Relaxed point defects in Mg3HgS4 (P-43m)

Each is one defect in a periodic cell, named by the atoms that it adds and removes. Nearby atoms may have rearranged, and its site needn't be the most stable one. Unless it was free, the lattice is the bulk crystal's, which may come from another functional.

Li in place of one Hg atom (Hg11LiMg36S48, charge -1), relaxed in r2SCAN:
96
Lattice="5.7237 11.4475 5.7237 5.7237 5.7237 -11.4475 -5.7237 11.4475 -5.7237" pbc="T T T"
S 1.489 15.687 -12.94
S 4.234 24.386 -12.935
Mg 2.861 14.319 -11.455
Hg 0.001 17.179 -11.484
Mg 2.864 20.034 -11.453
Li 5.719 5.725 -11.446
S 4.239 9.966 -9.962
S 1.49 12.939 -9.962
S -1.473 15.699 -9.971
S 4.246 15.692 -9.966
S 1.485 18.656 -9.963
S 4.249 21.411 -9.968
S 7.219 24.383 -9.951
S 7.219 18.652 -9.949
Mg 5.757 8.542 -8.64
Mg -0.004 8.591 -8.582
Mg 2.866 11.446 -8.59
Mg 0 14.315 -8.585
Mg 5.733 14.319 -8.579
Mg 2.867 17.175 -8.584
Mg 5.731 20.035 -8.578
Mg 2.87 22.898 -8.586
Mg 5.692 25.805 -8.634
Mg 8.636 17.203 -8.531
S 4.234 7.219 -7.219
S 1.481 9.975 -7.202
S 7.205 9.955 -7.219
S -1.488 12.946 -7.216
S 4.237 12.939 -7.208
S 1.483 15.698 -7.201
S 7.213 15.688 -7.203
S 4.238 18.66 -7.199
S 1.483 21.422 -7.2
S 7.215 21.407 -7.194
S 4.245 24.39 -7.215
S 10.026 18.598 -7.142
Mg 8.634 19.989 -5.751
Mg 2.863 2.866 -5.724
Mg 2.869 8.589 -5.731
Hg -0.03 11.455 -5.728
Hg 5.748 11.457 -5.733
Mg -2.906 14.269 -5.694
Mg 2.865 14.318 -5.718
Mg 8.633 14.356 -5.687
Hg 0.001 17.188 -5.699
Hg 5.758 17.186 -5.717
Mg 2.863 20.044 -5.71
Hg 5.718 22.899 -5.729
S -4.295 12.878 -4.304
S 10.026 15.751 -4.302
S 1.491 7.215 -4.239
S -1.485 9.963 -4.237
S 4.247 9.974 -4.244
S 1.487 12.932 -4.239
S 7.216 12.939 -4.238
S -1.487 15.681 -4.247
S 4.245 15.699 -4.238
S 1.487 18.668 -4.222
S 7.214 18.669 -4.225
S 4.235 21.427 -4.227
Mg -2.86 5.718 -2.859
Mg 2.864 5.723 -2.861
Mg -0.001 8.593 -2.865
Mg 5.73 8.594 -2.861
Mg -2.91 11.481 -2.916
Mg 2.867 11.45 -2.858
Mg -0.003 14.311 -2.862
Mg 5.733 14.318 -2.859
Mg 8.632 17.14 -2.909
Mg -2.855 17.17 -2.859
Mg 2.862 17.175 -2.849
Mg 0.037 20.084 -2.804
Mg 2.815 22.867 -2.81
S 1.493 4.243 -1.487
S -1.48 7.211 -1.483
S 4.243 7.215 -1.485
S 1.487 9.966 -1.478
S -1.493 12.928 -1.496
S 4.247 12.934 -1.48
S 1.48 15.687 -1.472
S 7.215 15.701 -1.485
S 4.231 18.668 -1.474
S 1.429 21.475 -1.417
Hg 0.005 5.711 0.001
Mg 2.873 8.595 0.012
Hg 0.003 11.475 -0.001
Hg 5.729 11.459 0.039
Mg 2.868 14.31 0.012
Hg 0.003 17.21 0.003
Hg 5.717 17.173 -0.001
Mg 2.815 20.081 -0.026
S 1.487 7.211 1.487
S 4.244 9.965 1.496
S 7.221 12.945 1.495
S 4.253 15.681 1.495
Mg 5.696 14.265 2.916

Bi in place of one S atom (BiHg6Mg18S23, charge -1), relaxed in r2SCAN:
48
Lattice="-5.7237 -5.7237 5.7237 -5.7237 5.7237 5.7237 -5.7237 0 -11.4475" pbc="T T T"
S -7.302 1.485 -7.181
Mg -8.425 -2.644 -5.937
Hg -5.644 0.094 -5.846
Hg -11.436 -0.067 -5.717
Mg -8.66 2.87 -5.719
Hg -11.328 -5.605 -5.623
S -7.11 -1.372 -4.285
S -9.976 1.45 -4.254
Bi -9.772 -4.039 -4.051
Mg -5.776 -2.859 -2.877
Mg -8.596 -0.023 -2.882
Mg -2.848 -0.046 -2.888
Mg -5.672 2.767 -2.867
Mg -11.447 2.87 -2.945
Mg -11.656 -2.646 -2.7
S -12.884 1.484 -1.56
S -4.247 -1.515 -1.514
S -7.202 1.447 -1.49
S -7.134 -4.272 -1.406
S -9.993 -1.377 -1.393
S -9.967 4.11 -1.428
Mg -8.59 -2.854 -0.038
Hg -5.705 -0.051 -0.022
Mg -8.586 2.761 0.034
Hg -11.536 0.082 0.08
S -9.904 -4.265 1.448
S -4.255 1.49 1.41
S -12.865 -1.606 1.478
S -7.229 -1.47 1.461
S -9.983 1.47 1.549
S -7.209 4.176 1.469
Mg -2.836 0.035 2.742
Mg -5.78 -2.858 2.867
Mg -8.602 -0.033 2.878
Mg -5.731 2.801 2.851
Mg -14.138 -0.221 3.034
S -4.262 -1.389 4.111
S -7.265 -4.255 4.172
S -9.982 -1.514 4.234
S -7.222 1.442 4.234
S -4.273 4.172 4.184
Mg -8.563 -2.88 5.683
Mg -8.602 2.827 5.702
Hg -11.392 -0.04 5.796
S -7.331 -1.39 7.189
S -9.995 1.519 7.227
S -7.256 4.186 7.162
Mg -8.683 0.036 8.632

Bi in place of one S atom (BiHg6Mg18S23, charge +1), loosely relaxed in r2SCAN:
48
Lattice="-5.7237 -5.7237 5.7237 -5.7237 5.7237 5.7237 -5.7237 0 -11.4475" pbc="T T T"
S -7.255 -1.467 -9.898
S -7.395 1.399 -7.142
S -10.13 4.412 -6.982
Mg -8.346 -2.455 -6.082
Hg -5.559 0.149 -5.847
Mg -8.734 2.882 -5.719
Hg -11.613 -5.254 -5.275
S -6.969 -1.413 -4.365
S -9.988 1.412 -4.239
Bi -9.398 -4.07 -4.035
Mg -8.547 -0.135 -3.038
Mg -11.998 -2.887 -2.925
Mg -2.816 -0.027 -2.878
Mg -5.678 2.702 -2.892
Mg -11.395 2.88 -2.928
S -9.846 -2.116 -2.129
S -7.256 1.364 -1.565
S -12.897 1.485 -1.571
S -4.206 -1.426 -1.454
S -9.944 4.099 -1.397
Mg -8.506 -2.965 -0.154
Hg -5.716 0.023 0.022
Mg -8.524 2.726 0.022
Hg -11.811 0.317 0.311
S -9.845 -4.23 1.42
S -7.284 -1.483 1.37
S -12.876 -1.621 1.455
S -9.941 1.422 1.501
S -4.329 1.576 1.5
S -7.2 4.195 1.47
Mg -5.848 -2.844 2.826
Mg -3.015 0.011 2.791
Mg -8.591 -0.078 2.879
Mg -11.338 2.91 2.87
Mg -5.746 2.945 2.991
Mg -13.944 -0.361 3.268
S -7.272 -4.217 4.247
S -10.052 -1.519 4.184
S -4.407 -1.399 4.169
S -7.28 1.488 4.234
S -12.66 1.414 4.302
Mg -8.703 -2.859 5.661
Hg -5.826 0.04 5.747
Mg -8.589 2.888 5.744
Hg -11.274 -0.067 5.898
S -7.455 -1.375 7.15
S -9.967 1.564 7.276
Mg -8.758 0.016 8.691

Bi in place of one S atom (BiHg6Mg18S23, charge +3), loosely relaxed in r2SCAN:
48
Lattice="-5.7237 -5.7237 5.7237 -5.7237 5.7237 5.7237 -5.7237 0 -11.4475" pbc="T T T"
S -7.259 -1.497 -9.905
S -7.382 1.483 -7.12
Hg -5.53 0.209 -5.952
Mg -8.411 -2.578 -5.745
Mg -8.778 2.81 -5.632
S -6.963 -1.247 -4.358
S -10.076 1.439 -4.194
Bi -9.54 -3.868 -3.312
Mg -5.642 -2.718 -2.972
Mg -8.464 0.086 -3.01
Mg -5.545 2.678 -3.007
Mg -2.823 0.004 -2.907
Mg -11.444 2.867 -2.841
Mg -12.131 -2.291 -2.284
S -7.323 -4.214 -1.834
S -9.846 -1.633 -1.816
S -7.171 1.578 -1.556
S -4.205 -1.431 -1.508
S -13.003 1.525 -1.498
S -9.923 4.12 -1.424
Mg -8.466 -2.802 -0.081
Hg -5.683 0.07 -0.072
Mg -8.625 2.687 0.056
Hg -11.796 0.335 0.272
S -9.747 -4.238 1.333
S -12.816 -1.651 1.379
S -7.178 -1.407 1.4
S -7.234 4.176 1.447
S -9.98 1.397 1.543
S -4.258 1.506 1.459
Mg -5.78 -2.79 2.841
Mg -8.535 -0.035 2.885
Mg -2.951 0.027 2.851
Mg -5.729 2.808 2.862
Mg -13.536 -0.854 3.525
S -7.208 -4.21 4.229
S -9.984 -1.535 4.169
S -4.278 -1.483 4.24
S -7.228 1.495 4.25
Hg -6.091 5.401 5.454
Mg -8.595 -2.879 5.738
Hg -5.737 -0.002 5.683
Mg -8.617 2.869 5.693
Hg -11.168 -0.315 5.972
S -10.081 1.557 7.14
S -7.337 -1.368 7.192
Mg -8.724 0.136 8.542
S -9.963 -1.451 9.959

Bi in place of one S atom (BiHg6Mg18S23, atomic moments summing to 0.7 μB), loosely relaxed in r2SCAN:
48
Lattice="-5.7237 -5.7237 5.7237 -5.7237 5.7237 5.7237 -5.7237 0 -11.4475" pbc="T T T"
S -7.271 1.467 -7.209
Mg -8.397 -2.498 -5.981
Hg -5.613 0.096 -5.804
Mg -8.657 2.862 -5.728
Hg -11.527 -5.591 -5.558
S -7.098 -1.366 -4.271
Bi -9.662 -4.208 -4.192
S -9.981 1.455 -4.249
Mg -5.753 -2.875 -2.878
Mg -8.584 -0.008 -2.888
Mg -2.865 -0.044 -2.878
Mg -11.463 2.844 -2.918
Mg -5.682 2.771 -2.869
Mg -11.713 -2.655 -2.746
S -9.98 -1.486 -1.501
S -4.262 -1.504 -1.506
S -12.923 1.482 -1.501
S -7.214 1.457 -1.49
S -7.122 -4.277 -1.405
S -9.989 4.094 -1.404
Mg -8.562 -2.863 -0.03
Hg -11.475 0.016 0.029
Hg -5.711 -0.027 -0.016
Mg -8.582 2.753 0.058
S -4.286 1.529 1.434
S -9.898 -4.245 1.457
S -12.872 -1.599 1.463
S -7.228 -1.466 1.458
S -9.992 1.433 1.523
S -7.223 4.194 1.478
Mg -2.894 0.051 2.748
Mg -5.791 -2.86 2.865
Mg -8.6 -0.036 2.878
Mg -5.741 2.858 2.887
Mg -14.075 -0.305 3.145
S -4.314 -1.362 4.125
S -7.284 -4.245 4.195
S -10.004 -1.499 4.225
S -7.251 1.477 4.23
S -4.312 4.243 4.274
Mg -8.615 -2.863 5.679
Hg -5.757 0.016 5.717
Mg -8.637 2.835 5.71
Hg -11.383 -0.045 5.82
S -7.333 -1.394 7.173
S -9.997 1.514 7.247
S -7.296 4.175 7.211
Mg -8.692 0.027 8.648

Bi in place of one S atom (BiHg6Mg18S23, charge +2, atomic moments summing to 0.7 μB), loosely relaxed in r2SCAN:
48
Lattice="-5.7237 -5.7237 5.7237 -5.7237 5.7237 5.7237 -5.7237 0 -11.4475" pbc="T T T"
S -7.238 -1.439 -9.871
S -7.414 1.356 -7.143
S -10.139 4.419 -6.984
Mg -8.145 -2.298 -6.287
Hg -5.564 0.167 -5.827
Mg -8.751 2.871 -5.742
Hg -11.514 -5.238 -5.232
S -7.001 -1.455 -4.347
S -9.982 1.395 -4.253
Bi -9.27 -3.994 -3.969
Mg -8.555 -0.12 -3.023
Mg -11.371 2.87 -2.963
Mg -12.053 -2.896 -2.923
Mg -5.673 2.669 -2.906
Mg -2.79 -0.032 -2.831
S -9.881 -2.133 -2.129
S -7.278 1.385 -1.563
S -12.883 1.471 -1.575
S -4.217 -1.41 -1.431
S -9.944 4.155 -1.44
Mg -8.515 -2.966 -0.117
Hg -5.744 0.036 0.037
Mg -8.561 2.735 0.024
Hg -11.776 0.323 0.314
S -9.836 -4.266 1.439
S -12.861 -1.631 1.413
S -7.29 -1.491 1.387
S -7.222 4.214 1.445
S -9.939 1.426 1.513
S -4.357 1.595 1.497
Mg -5.855 -2.857 2.845
Mg -3.072 0.012 2.767
Mg -8.591 -0.08 2.891
Mg -11.304 2.911 2.892
Mg -5.768 2.965 2.981
Mg -13.716 -0.55 3.39
S -10.092 -1.513 4.17
S -4.406 -1.429 4.211
S -7.289 1.501 4.232
S -7.243 -4.228 4.3
S -12.705 1.424 4.271
Mg -8.724 -2.857 5.65
Hg -5.857 0.061 5.745
Mg -8.57 2.919 5.751
Hg -11.26 -0.062 5.92
S -7.47 -1.375 7.142
S -9.97 1.587 7.262
Mg -8.778 0.018 8.675

N in place of one S atom (Hg6Mg18NS23, charge +1), loosely relaxed in r2SCAN:
48
Lattice="-5.7237 -5.7237 5.7237 -5.7237 5.7237 5.7237 -5.7237 0 -11.4475" pbc="T T T"
S -7.275 -1.524 -9.871
Mg -8.698 -0.056 -8.467
S -7.303 1.488 -7.19
S -10.009 -1.565 -7.049
Hg -5.633 0.086 -5.843
Mg -8.664 2.853 -5.655
Mg -8.75 -2.813 -5.287
S -6.967 -1.444 -4.327
S -10.023 1.443 -4.165
N -9.633 -3.521 -3.521
Mg -11.621 -3.097 -3.082
Mg -8.477 -0.087 -3.019
Mg -2.918 0.075 -2.955
Mg -14.318 -0.001 -2.783
Mg -11.473 2.848 -2.75
S -9.559 -2.23 -2.244
S -7.233 1.452 -1.563
S -9.92 4.361 -1.614
S -4.147 -1.426 -1.464
S -13.098 1.58 -1.337
Mg -8.417 -2.97 -0.118
Hg -5.739 0.01 -0.058
Mg -8.562 2.942 -0.135
Hg -11.77 0.347 0.368
S -9.967 -4.117 1.393
S -7.194 -1.504 1.427
S -9.857 1.499 1.408
S -13.115 -1.36 1.544
S -4.272 1.424 1.509
S -7.238 4.24 1.475
Mg -11.516 -2.804 2.798
Mg -8.567 -0.048 2.836
Mg -5.778 2.806 2.827
Mg -5.718 -2.848 2.877
Mg -14.446 0.444 2.888
Mg -11.304 2.912 2.868
S -7.251 -4.213 4.242
S -9.957 -1.537 4.189
S -12.66 1.42 4.241
S -7.253 1.469 4.252
S -4.298 4.204 4.256
Hg -6.158 5.362 5.426
Hg -5.782 0.006 5.739
Mg -8.67 -2.878 5.754
Hg -11.344 -0.12 5.781
Mg -8.644 2.805 5.763
S -7.287 -1.489 7.213
S -9.974 1.447 7.275

N in place of one S atom (Hg6Mg18NS23, charge +3), loosely relaxed in r2SCAN:
48
Lattice="-5.7237 -5.7237 5.7237 -5.7237 5.7237 5.7237 -5.7237 0 -11.4475" pbc="T T T"
S -7.236 -1.486 -9.851
S -7.257 1.546 -7.247
S -9.993 -1.531 -7.084
Hg -5.632 0.101 -5.992
Mg -8.663 2.849 -5.693
Mg -8.72 -2.834 -5.453
S -6.967 -1.443 -4.476
S -9.967 1.403 -4.174
S -4.408 1.484 -4.174
N -9.654 -3.606 -3.647
Mg -11.663 -3.231 -3.282
Mg -8.284 0.007 -3.126
Mg -5.515 -2.649 -2.978
Mg -14.298 -0.022 -2.791
Mg -2.958 0.066 -2.809
Mg -11.443 2.817 -2.796
Mg -5.875 2.938 -2.838
S -9.052 -2.722 -2.35
S -7.373 -3.84 -1.699
S -9.9 4.315 -1.621
S -7.248 1.431 -1.485
S -4.194 -1.449 -1.381
S -13.064 1.559 -1.399
Mg -8.582 2.919 -0.1
Hg -5.723 0.029 0.019
Mg -8.532 -3.037 0.34
Hg -11.745 0.412 0.337
S -7.218 -1.458 1.525
S -13.068 -1.363 1.481
S -9.869 1.513 1.46
S -4.283 1.483 1.519
S -7.316 4.273 1.519
Mg -14.57 0.212 2.659
Mg -5.738 -2.823 2.933
Mg -8.577 0.015 2.919
Mg -5.807 2.813 2.862
Mg -2.969 -0.018 2.955
S -10.051 -1.445 4.224
S -4.297 4.218 4.242
S -7.257 -4.191 4.284
S -7.253 1.503 4.305
Hg -6.136 5.361 5.422
Mg -8.69 -2.836 5.745
Hg -5.751 0.024 5.705
Mg -8.613 2.834 5.813
Hg -11.196 -0.284 6.088
S -7.243 -1.474 7.191
S -9.99 1.486 7.304

N in place of one S atom (Hg6Mg18NS23, atomic moments summing to 0.7 μB), loosely relaxed in r2SCAN:
48
Lattice="-5.7237 -5.7237 5.7237 -5.7237 5.7237 5.7237 -5.7237 0 -11.4475" pbc="T T T"
S -7.123 -1.347 -9.998
Mg -8.606 -0.05 -8.52
S -7.214 1.472 -7.194
S -9.944 -1.61 -7.127
Hg -5.804 -0.085 -5.701
Mg -8.592 2.911 -5.729
Hg -11.316 -5.286 -5.6
Mg -8.702 -3.165 -5.587
S -9.971 1.489 -4.253
N -9.927 -4.269 -4.19
S -12.85 -1.601 -4.229
S -7.29 -1.604 -4.249
Mg -11.311 -3.15 -2.978
Mg -14.245 -0.053 -2.887
Mg -8.604 -0.028 -2.89
Mg -2.891 -0.005 -2.882
Mg -11.449 2.905 -2.874
S -9.96 -1.597 -1.568
S -7.211 -4.221 -1.49
S -4.249 -1.476 -1.478
S -12.918 1.47 -1.495
S -7.231 1.478 -1.512
S -9.955 4.337 -1.547
S -15.716 -1.352 -1.406
Hg -11.408 -0.078 -0.09
Mg -8.594 -2.879 0.017
Hg -5.733 0.035 0.008
Mg -8.591 2.908 -0.048
S -9.962 1.48 1.422
S -10.024 -4.248 1.479
S -7.2 -1.489 1.484
S -12.978 -1.385 1.486
S -4.255 1.485 1.544
S -7.203 4.262 1.466
Mg -14.409 0.224 2.746
Mg -5.707 -2.886 2.843
Mg -11.488 -2.818 2.848
Mg -8.578 0.022 2.848
Mg -11.429 2.845 2.854
Mg -5.723 2.929 2.911
S -7.219 -4.249 4.229
S -9.955 -1.481 4.231
S -7.191 1.49 4.253
Mg -8.605 -2.879 5.735
Hg -11.433 0.023 5.699
Hg -5.723 -0.04 5.716
Mg -8.531 2.922 5.729
S -9.903 1.482 7.189

N in place of one S atom (Hg6Mg18NS23, charge +2, atomic moments summing to 0.6 μB), loosely relaxed in r2SCAN:
48
Lattice="-5.7237 -5.7237 5.7237 -5.7237 5.7237 5.7237 -5.7237 0 -11.4475" pbc="T T T"
S -7.268 -1.497 -9.868
S -7.279 1.477 -7.17
S -10.019 -1.546 -7.064
Hg -5.63 0.051 -5.801
Mg -8.68 2.871 -5.675
Mg -8.729 -2.796 -5.396
S -6.993 -1.479 -4.301
S -10.048 1.459 -4.195
N -9.593 -3.503 -3.502
Mg -11.704 -3.161 -3.129
Mg -8.449 0.019 -3.095
Mg -2.917 0.075 -2.921
Mg -14.328 -0.01 -2.796
Mg -11.495 2.846 -2.761
S -9.432 -2.322 -2.323
S -9.95 4.34 -1.591
S -7.241 1.448 -1.547
S -4.148 -1.421 -1.446
S -13.098 1.558 -1.342
Mg -8.561 2.939 -0.119
Mg -8.385 -3.057 0.008
Hg -5.724 0.015 -0.046
Hg -11.765 0.375 0.399
S -10.006 -4.135 1.432
S -7.194 -1.499 1.431
S -9.849 1.503 1.424
S -13.117 -1.36 1.533
S -4.275 1.444 1.509
S -7.254 4.266 1.47
Mg -11.533 -2.79 2.832
Mg -8.565 -0.049 2.846
Mg -5.793 2.824 2.812
Mg -5.718 -2.849 2.872
Mg -14.424 0.336 2.915
Mg -11.269 2.909 2.888
Mg -2.983 -0.04 2.967
S -9.969 -1.518 4.197
S -12.687 1.431 4.23
S -7.269 1.494 4.241
S -4.305 4.207 4.239
S -7.248 -4.197 4.252
Hg -6.164 5.357 5.403
Hg -5.802 0.039 5.684
Mg -8.679 -2.862 5.751
Hg -11.335 -0.11 5.798
Mg -8.637 2.819 5.777
S -7.25 -1.484 7.208
S -9.97 1.454 7.273

N in place of one S atom (Hg12Mg36NS47, charge -1), relaxed in r2SCAN:
96
Lattice="5.7237 11.4475 5.7237 5.7237 5.7237 -11.4475 -5.7237 11.4475 -5.7237" pbc="T T T"
Hg 0.335 17.504 -16.826
Mg -0.009 14.35 -14.335
S 1.501 15.744 -12.998
Mg 2.906 8.562 -11.455
Mg 2.837 14.347 -11.483
Hg -0.015 17.168 -11.502
Mg 2.859 20.031 -11.459
Hg 0.006 11.459 -11.442
S 1.492 12.94 -9.954
S -1.481 15.693 -9.963
S 4.235 15.695 -9.976
S 1.474 18.648 -9.971
S 4.248 21.406 -9.968
S 7.212 24.378 -9.957
S 4.298 9.899 -9.944
Mg 5.962 8.387 -8.786
Mg 2.904 5.712 -8.609
Mg -0.004 8.591 -8.58
Mg 2.896 11.41 -8.608
Mg -0.036 14.291 -8.55
Mg 5.723 14.311 -8.598
Mg 2.847 17.167 -8.588
Mg 5.73 20.026 -8.581
Mg 2.866 22.898 -8.595
Mg -2.89 11.435 -8.541
S 4.292 7.233 -7.28
S 7.213 9.923 -7.249
S 1.484 9.969 -7.203
S 4.241 12.927 -7.218
S -1.558 12.956 -7.155
S 1.466 15.69 -7.196
S 7.204 15.686 -7.209
S 4.228 18.656 -7.203
S 1.478 21.418 -7.21
S 7.214 21.402 -7.194
S 4.247 24.388 -7.218
S 10.018 18.604 -7.15
Mg 2.897 8.567 -5.759
Hg 5.759 11.414 -5.779
Mg 2.865 2.867 -5.726
Hg 0.003 5.736 -5.716
Mg -2.89 8.628 -5.731
Hg -0.057 11.443 -5.738
Mg 2.857 14.303 -5.727
Mg 8.625 14.349 -5.715
Hg -0.056 17.137 -5.687
Hg 5.744 17.185 -5.719
Mg 2.848 20.035 -5.713
Mg -3.064 14.109 -5.486
S 4.251 9.967 -4.257
S 7.218 12.934 -4.263
S 10.026 15.748 -4.296
S 1.492 7.217 -4.231
S -1.552 10.02 -4.222
S 1.474 12.924 -4.249
S -1.527 15.646 -4.235
S 4.236 15.694 -4.244
S 1.459 18.658 -4.228
S 7.212 18.663 -4.23
S 4.23 21.422 -4.232
N -4.13 13.04 -4.129
Mg -3.061 11.683 -3.06
Mg -2.859 5.718 -2.858
Mg -0.037 8.623 -2.885
Mg 5.718 8.579 -2.865
Mg 2.858 11.443 -2.876
Mg -0.014 14.307 -2.866
Mg 5.733 14.312 -2.875
Mg -2.865 17.159 -2.865
Mg 2.852 17.175 -2.856
Mg -0.011 2.837 -2.816
Mg 2.838 5.686 -2.827
Mg 0.009 20.075 -2.82
S -1.487 7.215 -1.486
S 4.228 7.203 -1.482
S 1.471 9.971 -1.488
S -1.525 12.938 -1.524
S 4.242 12.932 -1.495
S 1.478 15.682 -1.476
S 7.213 15.699 -1.491
S -1.492 18.656 -1.492
S 4.227 18.665 -1.474
S 1.502 4.174 -1.426
S 1.426 21.472 -1.419
Hg -0.014 5.68 -0.014
Mg 2.848 8.587 0.001
Hg -0.043 11.486 -0.043
Hg 5.726 11.461 0.02
Mg 2.864 14.302 0.007
Hg -0.002 17.193 -0.002
S 1.474 7.199 1.475
S 4.237 9.963 1.482
S 1.488 12.915 1.49
S 7.214 12.939 1.49
S 4.251 15.678 1.492
Mg 2.9 11.459 2.901
